Relaxed structures: I4/m Nb4N5(100) on P-3m1 Ni2In3(10-10)

3 cells of Nb4N5(100) on 4 of Ni2In3(10-10), with [001] along [1-210]; the film is strained by +2.4% and +2.2% in the plane and −0.9% along its normal. The learned potential PET-MAD placed the film on the substrate, for up to three pairs of terminations. DFT then relaxed up to 6 Å on each side of the interface, with the rest of the substrate held and the rest of the film rigid, and the same atoms of each slab alone.

The interface (48 In, 60 N, 48 Nb and 32 Ni atoms), relaxed in r2SCAN+rVV10:
188
Lattice="4.3771 0 0 0 21.0557 0 0 0 43.2" pbc="T T F"
In 2.192 4.986 7.459
In 2.192 10.25 7.459
In 2.192 15.514 7.459
In 2.192 20.778 7.459
In 4.375 1.887 8.616
In 4.375 7.151 8.616
In 4.375 12.415 8.616
In 4.375 17.679 8.616
Ni 0.003 4.534 8.738
Ni 0.003 9.798 8.738
Ni 0.003 15.062 8.738
Ni 0.003 20.326 8.738
Ni 2.189 0.733 9.999
Ni 2.189 5.997 9.999
Ni 2.189 11.26 9.999
Ni 2.189 16.524 9.999
In 2.189 3.367 10.055
In 2.189 8.63 10.055
In 2.189 13.894 10.055
In 2.189 19.158 10.055
In 0.001 0.034 11.253
In 0.001 5.298 11.253
In 0.001 10.562 11.253
In 0.001 15.825 11.253
In 2.187 1.847 12.543
Ni 2.19 4.503 12.535
In 2.187 7.111 12.543
Ni 2.19 9.767 12.535
In 2.187 12.375 12.543
Ni 2.19 15.031 12.535
In 2.187 17.639 12.543
Ni 2.19 20.295 12.535
Ni 0 0.744 13.78
In 0 3.402 13.78
Ni 0 6.008 13.78
In 0 8.666 13.78
Ni 0 11.272 13.78
In 0 13.93 13.78
Ni 0 16.536 13.78
In 0 19.194 13.78
In 2.189 0 15.044
In 2.189 5.264 15.044
In 2.189 10.528 15.044
In 2.189 15.792 15.044
In 0 1.862 16.307
Ni 0 4.52 16.307
In 0 7.126 16.307
Ni 0 9.784 16.307
In 0 12.39 16.307
Ni 0 15.048 16.307
In 0 17.654 16.307
Ni 0 20.312 16.307
Ni 2.188 16.517 17.542
Ni 2.188 0.752 17.552
In 2.188 3.408 17.611
Ni 2.188 6.003 17.589
In 2.188 8.645 17.641
Ni 2.188 11.248 17.567
In 2.188 19.159 17.572
In 2.188 13.897 17.677
In 4.376 5.371 18.804
In 4.376 10.637 18.813
In 4.376 15.829 18.811
In 4.376 21.012 18.761
Ni 2.187 20.204 20.014
In 2.187 1.727 20.091
Ni 2.187 9.719 20.128
Ni 2.188 15.055 20.097
Ni 2.187 4.446 20.195
In 2.187 17.649 20.159
In 2.187 6.945 20.344
In 2.188 12.271 20.336
In 4.376 8.607 20.921
In 4.375 3.475 20.973
In 4.376 13.855 21.198
Ni 4.376 6.077 21.416
Ni 0 11.14 21.404
Ni 4.374 16.416 21.35
In 4.375 20.03 21.486
Ni 2.186 0.205 22.218
N 4.374 10.069 22.983
N 4.374 17.113 23.036
N 4.374 2.918 23.083
Nb 2.186 9.94 23.076
Nb 2.185 16.845 23.105
Nb 2.186 2.882 23.151
N 2.186 8.068 23.646
N 2.186 15.029 23.715
Nb 4.374 0.909 23.882
N 2.185 1.055 23.897
Nb 4.374 7.981 23.874
Nb 4.375 15.026 23.938
N 4.374 5.851 24.314
Nb 2.185 6.126 24.435
N 4.373 12.869 24.407
Nb 2.183 13.133 24.517
N 4.374 19.852 24.48
Nb 2.185 20.069 24.501
N 2.185 10.971 24.925
N 2.187 17.925 24.949
Nb 4.376 3.737 25.029
N 2.187 3.939 24.961
Nb 4.374 10.775 24.995
Nb 4.376 17.797 24.999
N 4.373 8.803 25.747
N 4.374 1.755 25.766
N 4.374 15.797 25.788
N 2.185 6.582 26.375
Nb 4.373 6.754 26.438
N 2.185 13.616 26.412
N 2.185 20.624 26.416
Nb 4.373 13.764 26.474
Nb 4.373 20.793 26.496
N 4.373 4.625 27.056
N 4.374 11.621 27.057
N 4.373 18.629 27.064
Nb 2.185 4.53 27.215
Nb 2.185 11.53 27.219
Nb 2.184 18.543 27.234
Nb 4.372 2.501 27.669
Nb 4.372 9.527 27.68
Nb 4.372 16.541 27.703
N 2.185 2.423 27.824
N 2.185 9.431 27.817
N 2.185 16.44 27.822
Nb 2.186 0.289 28.414
Nb 2.186 7.307 28.414
Nb 2.186 14.326 28.414
N 4.373 0.447 28.501
N 4.373 7.465 28.501
N 4.373 14.484 28.501
N 2.186 5.292 29.134
N 2.186 12.311 29.134
N 2.186 19.329 29.134
N 4.374 3.112 29.766
Nb 2.187 3.278 29.847
N 4.374 10.131 29.766
Nb 2.187 10.296 29.847
N 4.374 17.149 29.766
Nb 2.187 17.315 29.847
N 2.185 1.11 30.45
N 2.185 8.128 30.45
N 2.185 15.147 30.45
Nb 4.369 1.058 30.603
Nb 4.369 8.076 30.603
Nb 4.369 15.095 30.603
N 0 5.977 31.084
Nb 2.19 6.032 31.071
N 0 12.996 31.084
Nb 2.19 13.05 31.071
N 0 20.014 31.084
Nb 2.19 20.069 31.071
Nb 4.374 3.991 31.734
Nb 4.374 11.01 31.734
Nb 4.374 18.028 31.734
N 2.183 4.019 31.888
N 2.183 11.037 31.888
N 2.183 18.056 31.888
N 4.372 1.852 32.531
N 4.372 8.871 32.531
N 4.372 15.889 32.531
N 2.183 6.682 33.209
Nb 4.372 6.727 33.184
N 2.183 13.701 33.209
Nb 4.372 13.746 33.184
N 2.183 20.719 33.209
Nb 4.372 20.764 33.184
N 4.369 4.623 33.873
N 4.369 11.642 33.873
N 4.369 18.66 33.873
Nb 2.179 4.618 34.229
Nb 2.179 11.636 34.229
Nb 2.179 18.655 34.229
Nb 4.37 2.505 34.305
Nb 4.37 9.524 34.305
Nb 4.37 16.542 34.305
N 2.187 2.571 34.739
N 2.187 9.59 34.739
N 2.187 16.608 34.739
Nb 2.183 0.444 35.022
Nb 2.183 7.463 35.022
Nb 2.183 14.482 35.022
N 4.375 0.611 35.138
N 4.375 7.63 35.138
N 4.375 14.648 35.138
N 2.18 5.636 35.758
N 2.18 12.654 35.758
N 2.18 19.673 35.758

The strained slab of I4/m Nb4N5(100) alone (60 N and 48 Nb atoms), relaxed in r2SCAN+rVV10:
108
Lattice="4.3771 0 0 0 21.0557 0 0 0 25.92" pbc="T T F"
N 4.372 2.967 6.591
N 4.373 9.986 6.591
N 4.373 17.004 6.591
Nb 2.183 2.911 6.853
Nb 2.183 9.93 6.853
Nb 2.183 16.948 6.853
N 2.183 0.971 7.171
N 2.183 7.989 7.171
N 2.184 15.008 7.171
Nb 4.371 1.046 7.543
Nb 4.371 8.065 7.543
Nb 4.371 15.084 7.543
N 4.376 5.957 7.781
N 4.376 12.976 7.781
N 4.375 19.994 7.781
Nb 2.187 6.091 8.092
Nb 2.187 13.11 8.092
Nb 2.186 20.129 8.092
Nb 4.37 4.039 8.482
Nb 4.37 11.057 8.482
Nb 4.37 18.076 8.482
N 2.182 3.887 8.586
N 2.182 10.905 8.586
N 2.182 17.924 8.585
N 4.372 1.763 9.33
N 4.372 8.782 9.33
N 4.372 15.8 9.33
N 2.182 6.569 9.993
Nb 4.371 6.649 10.019
N 2.182 13.587 9.993
Nb 4.371 13.668 10.019
N 2.182 20.606 9.993
Nb 4.371 20.686 10.019
N 4.371 4.558 10.615
N 4.371 11.576 10.615
N 4.371 18.595 10.615
Nb 2.183 4.462 10.812
Nb 2.183 11.481 10.812
Nb 2.183 18.5 10.812
Nb 4.37 2.449 11.23
Nb 4.37 9.468 11.23
Nb 4.37 16.486 11.23
N 2.182 2.374 11.374
N 2.182 9.392 11.374
N 2.183 16.411 11.374
Nb 2.184 0.268 11.978
Nb 2.184 7.286 11.978
Nb 2.184 14.305 11.978
N 4.37 0.425 12.064
N 4.37 7.444 12.064
N 4.37 14.463 12.064
N 2.183 5.271 12.697
N 2.183 12.29 12.697
N 2.183 19.308 12.697
N 4.371 3.091 13.329
N 4.371 10.11 13.329
N 4.371 17.128 13.329
Nb 2.185 3.257 13.41
Nb 2.185 10.275 13.41
Nb 2.185 17.294 13.41
N 2.183 1.089 14.013
N 2.183 8.107 14.013
N 2.183 15.126 14.013
Nb 4.367 1.036 14.166
Nb 4.367 8.055 14.166
Nb 4.367 15.074 14.166
Nb 2.188 6.011 14.634
N 4.375 5.956 14.648
Nb 2.188 13.029 14.634
N 4.375 12.975 14.648
Nb 2.188 20.048 14.634
N 4.375 19.993 14.648
Nb 4.371 3.97 15.298
Nb 4.371 10.989 15.298
Nb 4.371 18.007 15.298
N 2.18 3.998 15.451
N 2.18 11.016 15.451
N 2.18 18.035 15.451
N 4.37 1.831 16.094
N 4.37 8.85 16.094
N 4.37 15.868 16.094
Nb 4.369 6.706 16.747
Nb 4.369 13.725 16.747
Nb 4.369 20.743 16.747
N 2.181 6.661 16.772
N 2.181 13.68 16.772
N 2.181 20.698 16.772
N 4.366 4.602 17.436
N 4.366 11.62 17.436
N 4.366 18.639 17.436
Nb 2.177 4.596 17.793
Nb 2.177 11.615 17.793
Nb 2.177 18.634 17.793
Nb 4.368 2.484 17.868
Nb 4.368 9.503 17.868
Nb 4.368 16.521 17.868
N 2.184 2.55 18.302
N 2.184 9.569 18.302
N 2.184 16.587 18.302
Nb 2.18 0.423 18.586
Nb 2.18 7.442 18.586
Nb 2.18 14.46 18.586
N 4.372 0.59 18.701
N 4.372 7.609 18.701
N 4.372 14.627 18.701
N 2.178 5.615 19.321
N 2.178 12.633 19.321
N 2.178 19.652 19.321

The interface (48 In, 60 N, 48 Nb and 32 Ni atoms), relaxed in r2SCAN+rVV10:
188
Lattice="4.3771 0 0 0 21.0557 0 0 0 43.2" pbc="T T F"
In 2.192 4.986 7.385
In 2.192 10.25 7.385
In 2.192 15.514 7.385
In 2.192 20.778 7.385
In 4.375 1.887 8.541
In 4.375 7.151 8.541
In 4.375 12.415 8.541
In 4.375 17.679 8.541
Ni 0.003 4.534 8.664
Ni 0.003 9.798 8.664
Ni 0.003 15.062 8.664
Ni 0.003 20.326 8.664
Ni 2.189 0.733 9.925
Ni 2.189 5.997 9.925
Ni 2.189 11.26 9.925
Ni 2.189 16.524 9.925
In 2.189 3.367 9.981
In 2.189 8.63 9.981
In 2.189 13.894 9.981
In 2.189 19.158 9.981
In 0.001 0.034 11.179
In 0.001 5.298 11.179
In 0.001 10.562 11.179
In 0.001 15.825 11.179
In 2.187 1.847 12.469
Ni 2.19 4.503 12.461
In 2.187 7.111 12.469
Ni 2.19 9.767 12.461
In 2.187 12.375 12.469
Ni 2.19 15.031 12.461
In 2.187 17.639 12.469
Ni 2.19 20.295 12.461
Ni 0 0.744 13.706
In 0 3.402 13.706
Ni 0 6.008 13.706
In 0 8.666 13.706
Ni 0 11.272 13.706
In 0 13.93 13.706
Ni 0 16.536 13.706
In 0 19.194 13.706
In 2.189 0 14.969
In 2.189 5.264 14.969
In 2.189 10.528 14.969
In 2.189 15.792 14.969
In 0 1.862 16.233
Ni 0 4.52 16.233
In 0 7.126 16.233
Ni 0 9.784 16.233
In 0 12.39 16.233
Ni 0 15.048 16.233
In 0 17.654 16.233
Ni 0 20.312 16.233
Ni 2.189 0.761 17.495
Ni 2.189 5.988 17.476
In 2.189 8.654 17.494
Ni 2.189 11.284 17.465
In 2.189 13.935 17.465
Ni 2.189 16.569 17.496
In 2.189 3.39 17.638
In 2.189 19.206 17.59
In 0 15.902 18.641
In 0 0.085 18.735
In 0 10.621 18.709
In 0 5.245 18.813
Ni 2.189 9.776 19.898
Ni 2.189 14.977 19.908
In 2.189 7.116 20.032
In 2.189 12.305 19.995
In 2.189 17.489 20.21
Ni 2.189 20.326 20.152
In 2.189 1.819 20.301
Ni 2.189 4.551 20.451
In 0 14.068 20.87
In 0 8.937 21.047
In 0 19.068 20.955
Ni 0 16.514 21.152
Ni 0 0.554 21.293
Ni 0 6.062 21.282
In 0 3.408 21.491
Ni 0.001 11.6 21.455
Nb 2.189 20.354 22.856
Nb 2.189 5.947 23.01
N 0 12.801 22.962
Nb 2.189 12.897 23.026
N 0 20.181 22.951
N 0 5.947 23.134
N 2.189 7.807 23.608
N 2.189 14.781 23.65
Nb 0 1.224 23.725
Nb 0 15.161 23.671
N 2.189 1.03 23.776
Nb 0 8.076 23.789
N 0.001 17.118 24.148
N 0.001 3.16 24.255
N 0.001 10.038 24.253
N 2.189 19.348 24.795
N 2.189 5.218 24.924
Nb 0 11.825 24.936
N 2.189 12.197 24.906
Nb 0 18.911 24.855
Nb 0 4.919 25.002
N 0.001 0.243 25.576
N 0.001 14.222 25.565
N 0.001 7.203 25.696
Nb 2.189 14.325 25.73
Nb 2.189 0.304 25.784
Nb 2.189 7.309 25.754
Nb 0 16.351 26.197
Nb 0 2.351 26.297
Nb 0.001 9.32 26.266
N 2.189 2.389 26.428
N 2.189 9.389 26.43
N 2.189 16.401 26.383
Nb 2.189 18.572 26.941
Nb 2.189 4.54 27.024
N 0 11.408 27.043
Nb 2.189 11.559 27.003
N 0 18.438 26.963
N 0 4.424 27.084
N 2.19 6.551 27.735
N 2.19 13.571 27.715
N 2.19 20.568 27.717
N 0 1.691 28.333
N 0 8.71 28.333
N 0 15.729 28.333
Nb 2.191 1.526 28.414
Nb 2.191 8.544 28.414
Nb 2.191 15.563 28.414
N 2.189 3.694 29.017
N 2.189 10.712 29.017
N 2.189 17.731 29.017
Nb 4.373 3.746 29.17
Nb 4.373 10.764 29.17
Nb 4.373 17.783 29.17
Nb 2.192 5.811 29.637
Nb 2.192 12.83 29.637
Nb 2.192 19.848 29.637
N 0.003 5.861 29.788
N 0.003 12.879 29.788
N 0.003 19.898 29.788
Nb 0.001 1.006 30.383
Nb 0.001 8.024 30.383
Nb 0.001 15.043 30.383
N 2.188 0.848 30.47
N 2.188 7.866 30.47
N 2.188 14.885 30.47
N 4.372 2.992 31.081
N 4.372 10.011 31.081
N 4.372 17.03 31.081
Nb 4.376 4.994 31.82
N 2.188 5.125 31.813
Nb 4.376 12.012 31.82
N 2.188 12.143 31.813
Nb 4.376 19.031 31.82
N 2.188 19.162 31.813
N 0 0.124 32.394
N 0 7.143 32.394
N 0 14.161 32.394
Nb 2.188 0.189 32.464
Nb 2.188 7.207 32.464
Nb 2.188 14.226 32.464
Nb 4.375 2.195 33.024
Nb 4.375 9.213 33.024
Nb 4.375 16.232 33.024
N 2.187 2.305 33.162
N 2.187 9.324 33.162
N 2.187 16.342 33.162
N 0.001 4.35 33.866
N 0.001 11.369 33.866
N 0.001 18.388 33.866
Nb 2.19 4.7 33.965
Nb 2.19 11.718 33.965
Nb 2.19 18.737 33.965
N 2.185 6.518 34.539
N 2.185 13.536 34.539
N 2.185 20.555 34.539
Nb 2.188 1.532 34.988
Nb 2.188 8.551 34.988
Nb 2.188 15.57 34.988
N 4.375 1.611 35.167
N 4.375 8.63 35.167
N 4.375 15.648 35.167
Nb 4.374 3.517 35.636
Nb 4.374 10.536 35.636
Nb 4.374 17.554 35.636
N 2.194 3.571 35.851
N 2.194 10.589 35.851
N 2.194 17.608 35.851

The strained slab of I4/m Nb4N5(100) alone (60 N and 48 Nb atoms), relaxed in r2SCAN+rVV10:
108
Lattice="4.3771 0 0 0 21.0557 0 0 0 25.92" pbc="T T F"
N 0 6.014 6.476
N 0 13.033 6.476
N 0 20.051 6.476
Nb 2.189 6.066 6.687
Nb 2.189 13.085 6.687
Nb 2.189 20.103 6.687
N 2.189 0.978 7.146
N 2.189 7.997 7.147
N 2.189 15.016 7.146
Nb 0 0.992 7.325
Nb 0 8.01 7.325
Nb 0 15.029 7.325
N 0 3.05 7.8
N 0 10.069 7.8
N 0 17.088 7.801
Nb 0 4.83 8.438
Nb 0 11.848 8.438
Nb 0 18.867 8.438
N 2.189 5.289 8.466
N 2.189 12.307 8.466
N 2.189 19.326 8.466
N 0.001 0.24 9.216
N 0.001 7.258 9.216
N 0.001 14.277 9.216
Nb 2.189 0.389 9.316
Nb 2.189 7.408 9.316
Nb 2.189 14.426 9.316
Nb 0 2.365 9.841
Nb 0 9.383 9.842
Nb 0 16.401 9.842
N 2.189 2.433 9.978
N 2.189 9.452 9.978
N 2.189 16.471 9.978
Nb 2.189 4.575 10.518
Nb 2.189 11.594 10.517
Nb 2.189 18.613 10.518
N 0 4.455 10.576
N 0 11.473 10.576
N 0 18.492 10.576
N 2.19 6.598 11.278
N 2.19 13.616 11.278
N 2.19 20.635 11.278
N 0 1.752 11.891
N 0 8.77 11.891
N 0 15.789 11.891
Nb 2.191 1.586 11.972
Nb 2.191 8.605 11.972
Nb 2.191 15.623 11.972
N 2.189 3.754 12.575
N 2.189 10.773 12.575
N 2.189 17.791 12.575
Nb 4.373 3.807 12.728
Nb 4.373 10.825 12.728
Nb 4.373 17.844 12.728
Nb 2.192 5.872 13.194
Nb 2.192 12.89 13.194
Nb 2.192 19.909 13.194
N 0.003 5.921 13.346
N 0.003 12.94 13.346
N 0.003 19.958 13.346
Nb 0.001 1.066 13.941
Nb 0.001 8.085 13.941
Nb 0.001 15.103 13.941
N 2.188 0.908 14.027
N 2.188 7.927 14.027
N 2.188 14.945 14.027
N 4.372 3.053 14.639
N 4.372 10.072 14.639
N 4.372 17.09 14.639
Nb 4.376 5.054 15.378
N 2.188 5.185 15.37
Nb 4.376 12.073 15.378
N 2.188 12.204 15.37
Nb 4.376 19.091 15.378
N 2.188 19.222 15.37
N 0 0.184 15.951
Nb 2.188 0.249 16.022
N 0 7.203 15.951
Nb 2.188 7.268 16.022
N 0 14.222 15.951
Nb 2.188 14.286 16.022
Nb 4.375 2.255 16.582
Nb 4.375 9.274 16.582
Nb 4.375 16.292 16.582
N 2.187 2.366 16.72
N 2.187 9.384 16.72
N 2.187 16.403 16.72
N 0.001 4.411 17.424
N 0.001 11.429 17.424
N 0.001 18.448 17.424
Nb 2.19 4.76 17.523
Nb 2.19 11.779 17.523
Nb 2.19 18.797 17.523
N 2.185 6.578 18.097
N 2.185 13.597 18.097
N 2.185 20.615 18.097
Nb 2.188 1.593 18.546
Nb 2.188 8.611 18.546
Nb 2.188 15.63 18.546
N 4.375 1.671 18.725
N 4.375 8.69 18.725
N 4.375 15.709 18.725
Nb 4.374 3.578 19.194
Nb 4.374 10.596 19.194
Nb 4.374 17.615 19.194
N 2.194 3.631 19.409
N 2.194 10.65 19.409
N 2.194 17.668 19.409

The interface (48 In, 60 N, 48 Nb and 32 Ni atoms), relaxed in r2SCAN+rVV10:
188
Lattice="4.3771 0 0 0 21.0557 0 0 0 40.96" pbc="T T F"
In 2.192 4.986 6.572
In 2.192 10.25 6.572
In 2.192 15.514 6.572
In 2.192 20.778 6.572
In 4.375 1.887 7.728
In 4.375 7.151 7.728
In 4.375 12.415 7.728
In 4.375 17.679 7.728
Ni 0.003 4.534 7.851
Ni 0.003 9.798 7.851
Ni 0.003 15.062 7.851
Ni 0.003 20.326 7.851
Ni 2.189 0.733 9.112
Ni 2.189 5.997 9.112
Ni 2.189 11.26 9.112
Ni 2.189 16.524 9.112
In 2.189 3.367 9.168
In 2.189 8.63 9.168
In 2.189 13.894 9.168
In 2.189 19.158 9.168
In 0.001 0.034 10.366
In 0.001 5.298 10.366
In 0.001 10.562 10.366
In 0.001 15.825 10.366
Ni 2.19 4.503 11.648
Ni 2.19 9.767 11.648
Ni 2.19 15.031 11.648
Ni 2.19 20.295 11.648
In 2.187 1.847 11.656
In 2.187 7.111 11.656
In 2.187 12.375 11.656
In 2.187 17.639 11.656
Ni 0 0.744 12.893
In 0 3.402 12.893
Ni 0 6.008 12.893
In 0 8.666 12.893
Ni 0 11.272 12.893
In 0 13.93 12.893
Ni 0 16.536 12.893
In 0 19.194 12.893
In 2.189 0 14.156
In 2.189 5.264 14.156
In 2.189 10.528 14.156
In 2.189 15.792 14.156
In 0 1.862 15.42
Ni 0 4.52 15.42
In 0 7.126 15.42
Ni 0 9.784 15.42
In 0 12.39 15.42
Ni 0 15.048 15.42
In 0 17.654 15.42
Ni 0 20.312 15.42
In 2.172 3.406 16.594
Ni 2.123 6.018 16.639
Ni 2.191 0.735 16.663
In 2.215 8.67 16.663
Ni 2.231 11.294 16.668
Ni 2.233 16.55 16.683
In 2.216 13.947 16.763
In 2.184 19.192 16.768
In 0.063 10.526 17.832
In 4.282 5.353 17.875
In 4.362 0.015 17.994
In 0.081 15.733 18.042
Ni 2.05 4.476 19.011
In 2.04 1.896 19.087
In 2.074 7.01 19.174
Ni 2.295 9.704 19.184
In 2.27 12.245 19.245
In 2.354 17.551 19.273
Ni 2.273 20.473 19.7
Ni 2.365 14.933 19.83
In 0.073 8.623 20.111
In 4.26 3.566 20.153
Ni 0.049 11.196 20.264
In 0.131 19.227 20.372
Ni 4.144 0.932 20.547
Ni 0.22 16.551 20.515
Ni 4.009 6.062 20.568
In 0.185 13.7 20.622
N 2.818 7.075 21.646
N 2.504 14.075 21.642
N 2.771 20.903 21.552
N 0.463 1.943 22.145
N 0.442 9.073 22.289
N 0.358 16.012 22.282
Nb 2.567 1.963 22.386
Nb 2.565 9.037 22.398
Nb 2.534 16.068 22.352
N 2.584 3.962 22.912
N 2.575 11.068 22.898
N 2.558 18.06 22.899
Nb 0.491 3.977 23.079
Nb 0.433 11.08 23.056
Nb 0.412 18.01 23.099
Nb 2.711 6.039 23.247
Nb 2.579 13.12 23.341
Nb 2.616 20.096 23.276
N 0.489 6.091 23.645
N 0.393 13.185 23.619
N 0.431 20.158 23.651
N 2.617 1.081 24.225
Nb 0.432 1.256 24.249
N 2.626 8.095 24.236
N 2.578 15.174 24.245
Nb 0.434 8.3 24.287
Nb 0.38 15.318 24.286
N 0.4 10.322 24.934
N 0.411 3.278 24.958
N 0.388 17.339 24.983
N 2.63 5.485 25.566
N 2.594 12.528 25.56
N 2.606 19.51 25.576
Nb 0.446 5.332 25.688
Nb 0.401 12.326 25.687
Nb 0.424 19.354 25.685
N 0.418 0.409 26.284
N 0.428 7.412 26.306
N 0.406 14.443 26.291
Nb 2.604 0.463 26.392
Nb 2.621 7.483 26.395
Nb 2.594 14.516 26.41
Nb 0.421 2.509 26.855
Nb 0.422 9.54 26.852
Nb 0.415 16.548 26.889
N 2.608 2.584 27.021
N 2.608 9.603 27.021
N 2.608 16.621 27.021
Nb 2.606 4.748 27.616
Nb 2.606 11.766 27.616
Nb 2.606 18.785 27.616
N 0.416 4.59 27.703
N 0.416 11.608 27.703
N 0.416 18.627 27.703
N 2.606 6.763 28.336
N 2.606 13.782 28.336
N 2.606 20.8 28.336
Nb 2.607 1.759 29.049
N 0.416 1.924 28.968
Nb 2.607 8.777 29.049
N 0.416 8.943 28.968
Nb 2.607 15.796 29.049
N 0.416 15.961 28.968
N 2.604 3.918 29.646
N 2.604 10.936 29.646
N 2.604 17.955 29.646
Nb 0.415 4.004 29.765
Nb 0.415 11.023 29.765
Nb 0.415 18.041 29.765
Nb 2.609 6.013 30.29
N 0.421 6.064 30.321
Nb 2.609 13.031 30.29
N 0.421 13.083 30.321
Nb 2.609 20.05 30.29
N 0.421 20.101 30.321
Nb 0.415 1.055 30.946
Nb 0.415 8.074 30.946
Nb 0.415 15.092 30.946
N 2.603 1.12 31.068
N 2.603 8.139 31.068
N 2.603 15.158 31.068
N 0.415 3.229 31.698
N 0.415 10.248 31.698
N 0.415 17.266 31.698
Nb 0.412 5.394 32.444
Nb 0.412 12.413 32.444
Nb 0.412 19.432 32.444
N 2.604 5.364 32.451
N 2.604 12.382 32.451
N 2.604 19.401 32.451
Nb 2.608 0.542 32.936
Nb 2.608 7.561 32.936
Nb 2.608 14.58 32.936
N 0.42 0.432 33.157
N 0.42 7.451 33.157
N 0.42 14.469 33.157
Nb 0.419 2.554 33.473
Nb 0.419 9.573 33.473
Nb 0.419 16.592 33.473
N 2.609 2.463 33.803
N 2.609 9.482 33.803
N 2.609 16.501 33.803
Nb 2.605 4.393 34.197
Nb 2.605 11.411 34.197
Nb 2.605 18.43 34.197
N 0.42 4.45 34.432
N 0.42 11.469 34.432
N 0.42 18.488 34.432

The strained slab of I4/m Nb4N5(100) alone (60 N and 48 Nb atoms), relaxed in r2SCAN+rVV10:
108
Lattice="4.3771 0 0 0 21.0557 0 0 0 25.92" pbc="T T F"
N 2.674 0.005 6.605
N 2.674 7.023 6.605
N 2.674 14.042 6.605
N 0.486 2.014 7.157
N 0.486 9.033 7.157
N 0.485 16.052 7.157
Nb 2.674 1.844 7.297
Nb 2.674 8.863 7.298
Nb 2.674 15.881 7.297
N 2.674 3.949 7.685
N 2.674 10.968 7.685
N 2.674 17.986 7.685
Nb 0.486 3.881 8.047
Nb 0.486 10.9 8.047
Nb 0.486 17.918 8.047
Nb 2.674 6.01 8.127
Nb 2.674 13.029 8.127
Nb 2.674 20.047 8.127
N 0.486 6.017 8.513
N 0.486 13.035 8.513
N 0.486 20.054 8.513
N 2.674 1.034 9.131
N 2.674 8.053 9.131
N 2.674 15.071 9.131
Nb 0.486 1.141 9.181
Nb 0.486 8.16 9.181
Nb 0.486 15.178 9.181
N 0.486 3.256 9.84
N 0.486 10.274 9.84
N 0.486 17.293 9.84
N 2.674 5.454 10.483
N 2.674 12.473 10.483
N 2.674 19.491 10.483
Nb 0.485 5.426 10.639
Nb 0.485 12.444 10.639
Nb 0.485 19.463 10.639
N 0.485 0.335 11.276
Nb 2.673 0.446 11.29
N 0.485 7.353 11.276
Nb 2.673 7.465 11.29
N 0.485 14.372 11.276
Nb 2.673 14.483 11.29
Nb 0.486 2.412 11.733
Nb 0.486 9.431 11.733
Nb 0.486 16.449 11.733
N 2.675 2.539 11.911
N 2.675 9.557 11.911
N 2.675 16.576 11.911
Nb 2.674 4.702 12.506
Nb 2.674 11.721 12.506
Nb 2.674 18.739 12.506
N 0.483 4.544 12.593
N 0.483 11.563 12.593
N 0.483 18.581 12.593
N 2.673 6.717 13.226
N 2.673 13.736 13.226
N 2.673 20.755 13.226
Nb 2.675 1.713 13.939
N 0.484 1.879 13.858
Nb 2.675 8.732 13.939
N 0.484 8.897 13.858
Nb 2.675 15.75 13.939
N 0.484 15.916 13.858
N 2.672 3.872 14.536
N 2.672 10.891 14.536
N 2.672 17.909 14.536
Nb 0.483 3.958 14.655
Nb 0.483 10.977 14.655
Nb 0.483 17.996 14.655
N 0.488 6.019 15.211
Nb 2.677 5.967 15.18
N 0.488 13.037 15.211
Nb 2.677 12.986 15.18
Nb 2.677 20.004 15.18
N 0.488 20.056 15.211
Nb 0.483 1.01 15.836
Nb 0.483 8.028 15.836
Nb 0.483 15.047 15.836
N 2.671 1.075 15.958
N 2.671 8.093 15.958
N 2.671 15.112 15.958
N 0.482 3.184 16.588
N 0.482 10.202 16.588
N 0.482 17.221 16.588
Nb 0.48 5.349 17.334
N 2.672 5.318 17.341
N 2.672 12.337 17.341
Nb 0.48 12.368 17.334
Nb 0.48 19.386 17.334
N 2.672 19.355 17.341
Nb 2.676 0.497 17.826
Nb 2.676 7.515 17.826
Nb 2.676 14.534 17.826
N 0.487 0.387 18.047
N 0.487 7.405 18.047
N 0.487 14.424 18.047
Nb 0.486 2.509 18.363
Nb 0.486 9.528 18.363
Nb 0.486 16.546 18.363
N 2.676 2.418 18.693
N 2.676 9.437 18.693
N 2.676 16.455 18.693
Nb 2.673 4.347 19.087
Nb 2.673 11.366 19.087
Nb 2.673 18.384 19.087
N 0.487 4.405 19.322
N 0.487 11.424 19.322
N 0.487 18.442 19.322
